Relaxed structures from a DFT study of an N vacancy near the interface of Al2O3 on GaN(0001)

They can include metastable forms and reference structures, such as a clean host or a free molecule. Learned potentials proposed many of the starting structures, and made any amorphous part.

A periodic cell (Al52Ga75H4N74O79, net moment 1 μB), relaxed in r2SCAN:
284
Lattice="11.4785 0 0 -0.4415 11.47 0 -0.3313 -0.3754 23.6772" pbc="T T T"
N 7.881 5.505 0.036
N 0.806 10.101 0.033
N 8.746 2.47 0.121
N 2.541 4.008 0.077
N 10.974 4.786 0.105
N 6.552 0.174 0.243
N 0.346 1.694 0.19
N 4.77 6.268 0.183
N 1.702 7.069 0.243
N 6.973 8.551 0.162
N 3.919 9.371 0.192
N 10.06 7.852 0.277
N 9.162 10.9 0.289
Ga 5.174 1.489 0.679
Ga 2.169 2.199 0.702
Ga 7.372 3.759 0.692
Ga 2.558 10.635 0.745
Ga 10.485 3.016 0.768
Ga 4.324 4.47 0.757
Ga 1.24 5.249 0.79
Ga 9.604 6.016 0.77
Ga 6.581 6.744 0.791
Ga 3.497 7.578 0.82
Ga 0.36 8.367 0.822
Ga 5.683 9.828 0.838
Ga 10.975 11.344 0.799
Ga 8.31 0.744 0.863
Ga 8.694 9.092 0.887
N 5.199 1.448 2.668
N 2.117 2.204 2.672
N 10.506 2.979 2.72
N 7.415 3.774 2.713
N 4.316 4.489 2.714
N 1.252 5.269 2.731
N 9.682 6.042 2.703
N 2.555 10.629 2.708
N 10.958 11.38 2.741
N 8.293 0.714 2.792
N 6.569 6.766 2.768
N 3.457 7.564 2.755
N 0.38 8.345 2.756
N 8.728 9.101 2.81
N 5.666 9.848 2.776
Ga 3.441 0.943 3.345
Ga 5.651 3.224 3.34
Ga 6.515 0.185 3.376
Ga 0.355 1.703 3.359
Ga 8.727 2.511 3.393
Ga 2.558 3.977 3.359
Ga 10.97 4.753 3.368
Ga 7.948 5.535 3.419
Ga 4.777 6.267 3.361
Ga 1.688 7.049 3.387
Ga 10.085 7.827 3.372
Ga 6.97 8.553 3.427
Ga 3.879 9.359 3.375
Ga 0.808 10.123 3.401
Ga 9.18 10.896 3.402
N 6.513 0.156 5.325
N 3.41 0.931 5.303
N 0.321 1.695 5.317
N 5.605 3.202 5.292
N 2.518 3.976 5.317
N 10.946 4.746 5.321
N 4.725 6.273 5.307
N 1.658 7.043 5.335
N 10.066 7.832 5.32
N 3.864 9.352 5.325
N 0.777 10.11 5.344
N 8.684 2.548 5.35
N 6.964 8.494 5.37
N 9.159 10.896 5.35
Ga 9.566 6.021 5.845
Ga 4.289 4.484 5.928
Ga 11.375 -0.086 5.991
Ga 8.265 0.715 5.968
Ga 5.175 1.426 5.953
Ga 2.085 2.195 5.972
Ga 10.483 2.974 5.977
Ga 7.314 3.854 5.989
Ga 1.217 5.264 5.985
Ga 6.523 6.645 5.984
Ga 3.424 7.565 5.952
Ga 0.344 8.323 5.984
Ga 8.729 9.087 5.971
Ga 5.64 9.829 5.965
Ga 2.539 10.625 5.976
N 9.565 6.011 7.84
N -0.087 -0.099 7.946
N 8.279 0.668 7.918
N 5.16 1.443 7.899
N 2.081 2.193 7.934
N 10.503 2.947 7.936
N 7.395 3.729 7.94
N 4.294 4.503 7.874
N 6.524 6.809 7.926
N 3.413 7.568 7.901
N 0.332 8.306 7.935
N 8.75 9.089 7.919
N 5.622 9.875 7.909
N 2.521 10.621 7.924
N 1.198 5.259 7.954
Ga 8.725 2.445 8.547
Ga 5.61 3.225 8.517
Ga 2.55 3.973 8.54
Ga 10.876 4.752 8.548
Ga 4.747 6.291 8.498
Ga 6.967 8.613 8.517
Ga 3.852 9.357 8.542
Ga 6.498 0.198 8.558
Ga 3.408 0.924 8.584
Ga 0.334 1.666 8.625
Ga 7.826 5.522 8.569
Ga 1.663 7.053 8.572
Ga 10.044 7.773 8.553
Ga 0.775 10.078 8.61
Ga 9.181 10.877 8.574
N 5.612 3.249 10.443
N 4.764 6.316 10.418
N 6.977 8.665 10.449
N 6.473 0.249 10.507
N 3.385 0.921 10.54
N 8.729 2.446 10.486
N 2.584 3.972 10.501
N 10.857 4.746 10.532
N 7.804 5.53 10.528
N 10.055 7.742 10.516
N 3.842 9.372 10.481
N 9.205 10.883 10.521
N 0.331 1.633 10.622
N 1.685 7.027 10.555
N 0.788 10.016 10.574
Ga 7.379 3.714 11.049
Ga 1.206 5.214 10.991
Ga 10.464 2.93 11.135
Ga 4.358 4.554 11.075
Ga 6.497 6.868 11.07
Ga 3.475 7.586 11.09
Ga 8.764 9.104 11.082
Ga 5.621 9.921 11.063
Ga 8.268 0.662 11.181
Ga 5.129 1.517 11.178
Ga 2.108 2.21 11.196
Ga 0.323 8.232 11.239
Ga 2.525 10.607 11.206
Ga 9.524 6.018 11.272
Ga -0.523 11.269 11.294
H 8.297 0.597 12.714
O 1.091 5.031 12.825
O 6.573 7.387 12.834
O 7.308 3.366 12.875
O 4.764 4.782 12.916
O 3.871 7.513 12.891
O 9.072 8.959 12.912
O 5.325 10.002 12.879
O 4.767 1.943 12.956
O 1.831 2.453 13.035
O 10.392 3.01 13.075
O 9.03 6.134 13.133
O -0.255 10.71 13.091
O 2.55 10.836 13.089
O 0.218 7.855 13.151
Al 5.6 3.314 13.746
Al 8.133 7.674 13.657
Al 0.511 3.589 13.784
Al 5.287 8.39 13.806
Al 8.726 2.908 13.882
Al 4.023 6.072 13.918
Al 0.834 6.382 13.926
Al 4.158 10.905 13.942
Al 10.565 9.201 14.063
Al 1.128 11.138 14.299
Al 2.856 2.399 14.505
O 8.655 1.337 14.747
O -0.288 5.241 14.826
O 2.419 6.201 14.758
Al 9.341 5.742 14.911
O 6.964 8.625 14.851
O 5.54 0.474 15.012
O 4.119 3.603 14.995
O 4.246 9.428 14.975
O 5.077 6.863 15.064
O 9.652 7.63 15.1
O 3.053 0.747 15.213
O 0.42 0.786 15.169
O 6.65 2.983 15.227
O 8.977 4.023 15.181
O 0.712 9.626 15.229
O 9.441 10.249 15.21
O 1.366 3.146 15.349
Al 10.146 0.506 15.363
Al 7.027 1.179 15.59
O 7.529 5.948 15.648
Al 7.961 9.644 15.94
Al 6.5 7.323 16.123
Al 7.463 4.227 16.287
Al 4.504 0.848 16.5
Al 2.419 6.499 16.507
Al 0.632 1.979 16.627
Al -0.156 5.073 16.629
O 7.26 11.099 16.559
Al 4.344 3.971 16.722
Al 4.071 9.166 16.664
O 10.328 1.45 16.834
O 2.587 8.224 16.848
O 0.746 6.504 16.911
Al 0.978 9.111 16.889
O 9.731 5.832 16.96
Al 9.625 7.618 17.019
O 7.973 8.276 17.081
O 6.153 1.446 17.209
O 3.821 2.376 17.284
O 5.332 8.063 17.349
O 5.924 4.532 17.365
O 3.232 5.224 17.412
O 10.769 8.914 17.437
O -0.001 3.562 17.503
O 3.981 10.761 17.462
O 8.507 3.825 17.772
Al 9.563 2.463 18.025
Al 7.152 0.373 18.079
O 1.506 1.397 18.111
O 1.56 9.866 18.474
Al 9.067 5.366 18.696
O 8.498 1.194 18.761
Al 3.324 2.333 18.978
O 9.703 7.228 19.004
Al 5.078 7.686 19.064
Al 10.272 9.313 19.121
Al 1.534 -0.009 19.205
Al 5.901 4.647 19.192
O 2.15 3.684 19.348
O 5.91 10.804 19.256
O -0.628 11.028 19.317
Al 0.323 3.471 19.377
Al 2.936 5.331 19.375
O 4.657 6.018 19.418
O 3.751 8.821 19.425
O 8.681 10.13 19.358
Al 4.096 10.662 19.361
O 10.569 2.205 19.5
O 10.714 4.963 19.451
O 1.683 6.65 19.464
O 3.402 0.615 19.6
Al 9.865 0.511 19.684
O 4.825 3.278 19.673
O 7.541 5.216 19.705
Al 1.948 8.456 19.651
Al -0.187 6.673 19.812
O 6.501 8.103 19.943
Al 7.114 9.696 19.874
O 0.12 8.51 20.078
O 1.589 -0.266 21.138
O 6.738 2.086 21.349
O 0.551 3.625 21.303
O 3.057 5.144 21.307
O 3.986 10.629 21.326
O 9.326 0.64 21.418
O 5.815 4.778 21.539
O 2.046 8.663 21.472
O 3.422 2.295 21.554
Al 5.253 2.948 21.561
O 8.968 3.862 21.578
Al 7.611 5.139 21.648
O 10.792 6.325 21.553
O 7.245 9.763 21.645
Al 3.176 0.466 21.679
O 8.03 6.928 21.725
O 10.032 9.279 21.734
O 4.835 7.646 21.75
Al 0.483 9.607 21.764
Al 8.352 2.141 21.907
Al 2.247 3.648 21.866
Al 10.62 4.521 21.9
Al 6.637 8.072 21.896
Al 4.489 5.9 21.996
Al 3.672 9.011 22.014
Al 9.639 7.54 22.13
Al 8.768 10.488 22.148
H -0.006 1.298 22.846
H 6.259 -0.234 22.899
H 1.371 6.723 22.9
N 3.106 0.519 23.653
N 5.28 2.873 23.664

A periodic cell (Al52Ga75H4N74O79, charge +1), relaxed in r2SCAN:
284
Lattice="11.4785 0 0 -0.4415 11.47 0 -0.3313 -0.3754 23.6772" pbc="T T T"
N 0.793 10.086 0.038
N 8.737 2.458 0.116
N 2.524 4.006 0.08
N 10.949 4.788 0.126
N 7.859 5.497 0.055
N 6.538 0.171 0.234
N 0.335 1.688 0.188
N 4.749 6.264 0.178
N 6.962 8.551 0.16
N 3.904 9.365 0.19
N 1.684 7.062 0.254
N 10.042 7.828 0.303
N 9.153 10.889 0.285
Ga 5.157 1.481 0.669
Ga 2.158 2.194 0.695
Ga 7.35 3.735 0.659
Ga 4.307 4.466 0.748
Ga 2.544 10.627 0.739
Ga 8.299 0.731 0.847
Ga 10.476 3.008 0.762
Ga 1.223 5.243 0.794
Ga 9.574 6.002 0.797
Ga 6.553 6.749 0.764
Ga 3.48 7.575 0.815
Ga 0.343 8.358 0.83
Ga 5.667 9.828 0.823
Ga 10.967 11.337 0.791
Ga 8.684 9.087 0.884
N 5.187 1.441 2.666
N 2.113 2.202 2.67
N 10.504 2.972 2.719
N 7.396 3.729 2.695
N 4.304 4.489 2.716
N 1.224 5.265 2.743
N 2.541 10.621 2.709
N 10.955 11.375 2.737
N 8.288 0.695 2.778
N 9.604 6.013 2.779
N 6.533 6.784 2.754
N 3.438 7.562 2.757
N 0.353 8.329 2.77
N 8.725 9.094 2.81
N 5.651 9.853 2.764
Ga 3.431 0.935 3.339
Ga 5.629 3.211 3.327
Ga 7.835 5.493 3.313
Ga 6.509 0.185 3.364
Ga 0.358 1.695 3.354
Ga 8.736 2.48 3.364
Ga 2.543 3.974 3.355
Ga 10.947 4.742 3.382
Ga 4.753 6.269 3.353
Ga 1.674 7.044 3.39
Ga 10.06 7.813 3.385
Ga 6.961 8.577 3.401
Ga 3.869 9.358 3.368
Ga 0.797 10.114 3.398
Ga 9.183 10.889 3.393
N 6.524 0.176 5.315
N 3.43 0.939 5.3
N 0.348 1.693 5.314
N 8.74 2.493 5.322
N 5.655 3.238 5.29
N 2.534 3.983 5.316
N 10.926 4.75 5.338
N 4.779 6.28 5.309
N 1.67 7.038 5.34
N 10.052 7.798 5.339
N 6.979 8.567 5.345
N 3.871 9.353 5.32
N 0.783 10.101 5.344
N 9.185 10.888 5.343
Ga 7.409 3.748 5.946
Ga 4.307 4.495 5.929
Ga -0.084 -0.084 5.995
Ga 8.287 0.684 5.965
Ga 5.192 1.442 5.951
Ga 2.105 2.197 5.976
Ga 10.516 2.957 5.986
Ga 1.229 5.262 5.994
Ga 9.633 6.03 5.981
Ga 6.531 6.792 5.953
Ga 3.437 7.57 5.955
Ga 0.355 8.319 5.992
Ga 8.75 9.101 5.98
Ga 5.633 9.866 5.962
Ga 2.547 10.629 5.975
N -0.07 -0.096 7.947
N 8.296 0.673 7.911
N 5.181 1.451 7.891
N 2.099 2.198 7.933
N 10.524 2.95 7.938
N 7.42 3.755 7.881
N 4.312 4.51 7.866
N 9.6 6.018 7.909
N 6.553 6.803 7.88
N 3.432 7.571 7.897
N 0.349 8.309 7.938
N 8.77 9.093 7.921
N 5.637 9.877 7.902
N 2.537 10.627 7.92
N 1.216 5.259 7.957
Ga 8.745 2.452 8.541
Ga 5.632 3.234 8.501
Ga 2.571 3.974 8.548
Ga 4.767 6.294 8.489
Ga 6.985 8.62 8.517
Ga 3.866 9.363 8.543
Ga 6.515 0.202 8.558
Ga 3.425 0.93 8.586
Ga 0.355 1.665 8.636
Ga 10.91 4.741 8.585
Ga 7.845 5.527 8.578
Ga 1.681 7.055 8.581
Ga 10.069 7.796 8.591
Ga 0.795 10.084 8.617
Ga 9.2 10.884 8.584
N 5.639 3.256 10.421
N 4.789 6.321 10.405
N 6.993 8.662 10.442
N 6.493 0.248 10.499
N 3.403 0.926 10.536
N 8.742 2.456 10.471
N 2.605 3.975 10.503
N 7.819 5.534 10.523
N 10.073 7.751 10.536
N 3.857 9.376 10.478
N 9.22 10.887 10.525
N 0.349 1.637 10.626
N 10.878 4.745 10.55
N 1.702 7.03 10.557
N 0.805 10.019 10.577
Ga 1.229 5.217 11.007
Ga 10.478 2.928 11.146
Ga 7.396 3.718 11.056
Ga 4.382 4.557 11.069
Ga 6.514 6.869 11.078
Ga 3.495 7.588 11.088
Ga 8.777 9.11 11.096
Ga 5.636 9.922 11.062
Ga 8.283 0.671 11.178
Ga 5.152 1.521 11.166
Ga 2.128 2.213 11.21
Ga 2.542 10.613 11.211
Ga 9.541 6.021 11.284
Ga 0.344 8.238 11.257
Ga -0.507 11.272 11.304
H 8.319 0.626 12.71
O 1.101 5.035 12.834
O 6.592 7.39 12.835
O 4.8 1.939 12.935
O 7.322 3.371 12.873
O 4.78 4.782 12.907
O 3.89 7.508 12.885
O 9.081 8.966 12.92
O 5.342 10 12.874
O 1.837 2.46 13.044
O 10.395 3.008 13.077
O 9.039 6.132 13.132
O -0.243 10.715 13.096
O 2.561 10.838 13.09
O 0.229 7.857 13.159
Al 5.606 3.31 13.743
Al 8.149 7.677 13.669
Al 0.508 3.598 13.793
Al 5.302 8.387 13.809
Al 8.729 2.904 13.889
Al 4.035 6.067 13.916
Al 0.843 6.385 13.94
Al 4.172 10.9 13.936
Al 10.575 9.208 14.075
Al 1.138 11.143 14.312
Al 2.839 2.407 14.53
O 8.656 1.331 14.751
O -0.285 5.235 14.826
O 2.434 6.2 14.756
Al 9.345 5.736 14.915
O 6.97 8.625 14.854
O 5.537 0.476 15.009
O 4.119 3.604 14.987
O 4.256 9.425 14.97
O 5.087 6.86 15.06
O 9.65 7.626 15.1
O 3.046 0.749 15.216
O 0.422 0.786 15.183
O 6.654 2.981 15.222
O 8.98 4.019 15.185
O 0.713 9.625 15.231
O 9.444 10.249 15.219
Al 10.148 0.506 15.374
O 1.357 3.152 15.361
Al 7.026 1.177 15.591
O 7.535 5.947 15.651
Al 7.961 9.646 15.945
Al 6.505 7.322 16.127
Al 7.462 4.226 16.285
Al 4.501 0.846 16.497
Al 2.429 6.502 16.504
Al 0.625 1.985 16.64
Al -0.148 5.076 16.632
O 7.255 11.099 16.562
Al 4.34 3.97 16.718
Al 4.076 9.167 16.66
O 10.325 1.456 16.844
O 2.596 8.224 16.847
O 0.748 6.522 16.882
Al 0.977 9.092 16.888
O 9.737 5.829 16.964
Al 9.621 7.614 17.02
O 7.972 8.276 17.085
O 6.146 1.448 17.207
O 3.81 2.375 17.272
O 5.918 4.532 17.359
O 3.223 5.217 17.414
O 5.331 8.061 17.351
O 10.766 8.906 17.436
O 0.004 3.571 17.516
O 3.977 10.761 17.462
O 8.498 3.826 17.775
Al 9.546 2.46 18.033
Al 7.139 0.372 18.081
O 1.514 1.405 18.127
O 1.554 9.856 18.476
Al 9.058 5.366 18.698
O 8.487 1.189 18.767
Al 3.282 2.319 18.955
O 9.694 7.225 19.009
Al 5.07 7.68 19.063
Al 10.267 9.309 19.115
Al 1.529 -0.02 19.207
Al 5.886 4.639 19.182
O 5.902 10.798 19.256
O -0.634 11.027 19.307
Al 0.305 3.474 19.388
O 2.131 3.682 19.363
Al 2.923 5.326 19.374
O 4.645 6.013 19.424
O 3.745 8.815 19.434
O 8.679 10.125 19.373
Al 4.088 10.657 19.36
O 10.556 2.203 19.506
O 10.696 4.961 19.471
O 1.665 6.645 19.459
O 3.391 0.608 19.606
Al 9.858 0.505 19.684
O 4.803 3.274 19.666
O 7.526 5.209 19.706
Al 1.939 8.449 19.652
Al -0.202 6.672 19.825
O 6.494 8.095 19.944
Al 7.106 9.69 19.871
O 0.108 8.511 20.086
O 1.576 -0.28 21.142
O 0.53 3.619 21.32
O 3.039 5.143 21.309
O 3.977 10.625 21.331
O 9.32 0.632 21.42
O 6.725 2.084 21.353
Al 5.231 2.941 21.538
O 5.801 4.77 21.548
O 2.036 8.648 21.476
O 3.407 2.289 21.562
O 8.953 3.859 21.589
Al 7.595 5.13 21.635
O 10.785 6.324 21.57
O 7.233 9.758 21.645
Al 3.163 0.459 21.672
O 8.017 6.916 21.737
O 4.828 7.641 21.755
O 10.021 9.26 21.755
Al 0.472 9.59 21.762
Al 8.343 2.132 21.897
Al 2.232 3.644 21.86
Al 10.602 4.522 21.909
Al 6.627 8.067 21.888
Al 4.474 5.896 21.985
Al 3.662 9.005 22.007
Al 9.625 7.526 22.148
Al 8.76 10.477 22.141
H -0.017 1.292 22.843
H 6.241 -0.234 22.889
H 1.35 6.715 22.91
N 3.091 0.511 23.653
N 5.258 2.864 23.662

A periodic cell (Al52Ga75H4N74O79, charge +3), relaxed in r2SCAN:
284
Lattice="11.4785 0 0 -0.4415 11.47 0 -0.3313 -0.3754 23.6772" pbc="T T T"
N 0.789 10.1 0.032
N 8.738 2.463 0.093
N 2.525 4.009 0.063
N 10.952 4.788 0.097
N 6.533 0.19 0.226
N 0.326 1.699 0.184
N 4.723 6.276 0.176
N 1.666 7.07 0.248
N 6.955 8.581 0.153
N 3.897 9.371 0.182
N 10.043 7.856 0.291
N 9.151 10.895 0.281
Ga 7.321 3.67 0.642
N 7.841 5.516 0.596
Ga 5.138 1.485 0.655
Ga 2.151 2.201 0.68
Ga 4.3 4.471 0.738
Ga 2.538 10.637 0.724
Ga 8.299 0.732 0.837
Ga 10.471 3.017 0.753
Ga 1.23 5.242 0.775
Ga 9.671 6.044 0.797
Ga 6.467 6.838 0.783
Ga 3.454 7.59 0.807
Ga 0.344 8.382 0.822
Ga 5.651 9.855 0.813
Ga 10.963 11.348 0.782
Ga 8.678 9.1 0.883
N 5.168 1.441 2.66
N 2.104 2.207 2.663
N 10.495 2.979 2.72
N 7.37 3.642 2.716
N 4.304 4.495 2.718
N 1.227 5.263 2.734
Ga 7.83 5.485 2.678
N 2.533 10.625 2.699
N 10.949 11.382 2.734
N 8.288 0.685 2.775
N 9.663 6.032 2.81
N 6.477 6.835 2.8
N 3.419 7.57 2.757
N 0.345 8.341 2.767
N 8.717 9.091 2.816
N 5.64 9.869 2.762
Ga 6.501 0.198 3.346
Ga 3.416 0.935 3.32
Ga 0.352 1.7 3.345
Ga 5.612 3.204 3.32
Ga 2.543 3.974 3.34
Ga 8.736 2.466 3.361
Ga 10.955 4.74 3.38
Ga 4.729 6.277 3.351
Ga 1.656 7.048 3.372
Ga 10.058 7.821 3.384
Ga 6.949 8.597 3.4
Ga 3.859 9.366 3.355
Ga 0.793 10.124 3.383
Ga 9.184 10.886 3.382
N 6.52 0.208 5.311
N 3.408 0.936 5.29
N 0.342 1.698 5.312
N 8.764 2.461 5.329
N 5.621 3.229 5.296
N 2.551 3.975 5.311
N 10.959 4.728 5.347
N 4.726 6.284 5.318
N 1.638 7.039 5.335
N 10.057 7.83 5.347
N 3.863 9.36 5.319
N 0.782 10.121 5.334
N 9.194 10.87 5.34
N 6.973 8.625 5.353
Ga -0.083 -0.076 6.001
Ga 8.303 0.626 5.976
Ga 5.14 1.413 5.959
Ga 2.096 2.196 5.98
Ga 10.528 2.946 6.016
Ga 4.299 4.494 5.958
Ga 1.283 5.246 6.004
Ga 3.371 7.597 5.963
Ga 0.379 8.369 6.002
Ga 8.751 9.109 6.012
Ga 5.602 9.93 5.97
Ga 2.536 10.636 5.978
Ga 7.318 3.38 6.064
Ga 9.979 6.127 6.098
Ga 6.252 7.062 6.064
N -0.073 -0.098 7.949
N 8.294 0.669 7.917
N 5.175 1.451 7.894
N 2.096 2.197 7.933
N 7.414 3.738 7.901
N 4.308 4.51 7.882
N 9.616 6.022 7.931
N 6.538 6.816 7.894
N 3.425 7.574 7.9
N 0.346 8.312 7.942
N 8.767 9.095 7.941
N 5.632 9.884 7.905
N 2.533 10.626 7.919
N 10.525 2.948 7.955
N 1.217 5.26 7.962
Ga 5.601 3.228 8.542
Ga 4.736 6.288 8.53
Ga 6.511 0.206 8.578
Ga 3.416 0.925 8.598
Ga 8.767 2.43 8.582
Ga 2.564 3.966 8.567
Ga 10.926 4.722 8.629
Ga 7.843 5.53 8.563
Ga 1.675 7.058 8.602
Ga 10.074 7.822 8.636
Ga 6.988 8.652 8.559
Ga 3.859 9.368 8.559
Ga 0.794 10.089 8.634
Ga 9.206 10.888 8.61
Ga 0.36 1.656 8.653
N 5.636 3.252 10.439
N 4.786 6.319 10.424
N 6.492 0.249 10.508
N 3.402 0.921 10.536
N 8.746 2.451 10.49
N 2.606 3.971 10.509
N 7.82 5.535 10.5
N 6.99 8.667 10.463
N 3.856 9.375 10.482
N 9.219 10.889 10.541
N 0.349 1.63 10.629
N 10.882 4.742 10.57
N 1.703 7.03 10.564
N 10.072 7.755 10.556
N 0.801 10.017 10.583
Ga 1.238 5.217 11.024
Ga 7.398 3.72 11.06
Ga 4.378 4.553 11.093
Ga 6.514 6.867 11.095
Ga 3.492 7.594 11.107
Ga 8.774 9.116 11.124
Ga 5.629 9.926 11.084
Ga 8.279 0.667 11.203
Ga 5.147 1.511 11.18
Ga 2.128 2.205 11.215
Ga 10.486 2.92 11.17
Ga 2.539 10.609 11.221
Ga 9.541 6.021 11.295
Ga 0.348 8.24 11.28
Ga -0.506 11.269 11.325
H 8.308 0.615 12.732
O 1.131 5.028 12.84
O 6.596 7.389 12.844
O 4.778 1.933 12.937
O 7.324 3.357 12.863
O 4.803 4.785 12.912
O 3.899 7.514 12.892
O 9.082 8.964 12.934
O 5.335 10.01 12.886
O 1.829 2.442 13.037
O 10.404 2.999 13.081
O 9.041 6.13 13.125
O -0.244 10.708 13.106
O 2.556 10.825 13.087
O 0.238 7.846 13.159
Al 5.609 3.295 13.74
Al 8.151 7.673 13.684
Al 0.52 3.594 13.799
Al 5.306 8.4 13.823
Al 8.73 2.888 13.887
Al 4.056 6.072 13.918
Al 0.869 6.382 13.943
Al 4.157 10.911 13.954
Al 10.579 9.197 14.093
Al 1.143 11.121 14.322
Al 2.851 2.373 14.504
O 8.676 1.321 14.755
O -0.262 5.222 14.811
O 2.458 6.193 14.756
Al 9.369 5.732 14.904
O 6.973 8.632 14.856
O 5.553 0.476 15.01
O 4.119 3.577 14.96
O 4.256 9.431 14.978
O 5.096 6.866 15.071
O 9.662 7.625 15.088
O 3.073 0.717 15.197
O 0.447 0.769 15.208
O 6.673 2.962 15.196
O 8.985 4.022 15.16
O 0.721 9.596 15.227
O 9.455 10.247 15.232
Al 10.169 0.503 15.384
O 1.381 3.137 15.353
Al 7.042 1.167 15.593
O 7.553 5.957 15.642
Al 7.965 9.651 15.947
Al 6.517 7.327 16.131
Al 7.464 4.223 16.236
Al 4.52 0.843 16.497
Al 2.456 6.515 16.496
Al 0.642 1.996 16.645
Al -0.098 5.091 16.61
O 7.256 11.098 16.569
Al 4.296 3.957 16.676
Al 4.096 9.176 16.668
O 10.343 1.478 16.842
O 0.762 6.569 16.838
O 9.773 5.828 16.924
O 2.627 8.226 16.864
Al 0.988 9.056 16.883
Al 9.632 7.619 17.001
O 7.983 8.275 17.081
O 6.154 1.456 17.208
O 3.804 2.366 17.262
O 5.888 4.525 17.264
O 3.206 5.204 17.41
O 5.351 8.069 17.36
O 10.771 8.907 17.429
O 0.058 3.601 17.513
O 3.993 10.765 17.472
O 8.501 3.823 17.731
Al 9.519 2.447 18.025
Al 7.129 0.364 18.084
O 1.526 1.426 18.151
O 1.554 9.848 18.472
Al 9.092 5.368 18.601
O 8.478 1.182 18.767
Al 3.249 2.306 18.935
Al 5.84 4.636 19.042
O 9.688 7.196 18.981
Al 5.079 7.684 19.066
Al 10.285 9.338 19.093
Al 1.54 -0.025 19.205
O 5.912 10.78 19.263
O -0.627 11.048 19.294
Al 0.304 3.472 19.375
O 2.134 3.682 19.388
Al 2.922 5.325 19.371
O 4.652 6.009 19.4
O 8.693 10.124 19.375
Al 4.096 10.654 19.367
O 10.534 2.221 19.497
O 10.674 4.95 19.479
O 7.485 5.245 19.534
O 1.655 6.638 19.451
O 3.751 8.81 19.452
O 3.398 0.604 19.608
Al 1.938 8.444 19.646
Al 9.859 0.511 19.679
O 4.809 3.302 19.651
Al -0.213 6.674 19.812
Al 7.122 9.671 19.862
O 6.514 8.07 19.955
O 0.096 8.511 20.075
O 1.577 -0.283 21.136
O 6.719 2.092 21.325
O 0.519 3.621 21.314
O 3.068 5.139 21.303
Al 7.597 5.153 21.307
O 3.98 10.627 21.336
O 9.318 0.641 21.416
O 3.416 2.293 21.548
Al 5.231 2.954 21.506
O 2.026 8.64 21.473
O 8.893 3.919 21.587
O 5.871 4.796 21.609
O 10.773 6.334 21.559
O 7.249 9.737 21.64
Al 3.165 0.463 21.657
Al 2.232 3.644 21.83
O 7.994 6.839 21.783
O 4.829 7.64 21.755
O 10.016 9.256 21.754
Al 0.468 9.59 21.752
Al 8.329 2.136 21.877
Al 10.591 4.537 21.873
Al 6.62 8.061 21.886
Al 4.492 5.897 21.986
Al 3.655 9.003 21.992
Al 9.614 7.527 22.138
Al 8.762 10.481 22.132
H -0.028 1.303 22.839
H 6.233 -0.219 22.881
H 1.336 6.729 22.904
N 3.081 0.519 23.644
N 5.242 2.868 23.641
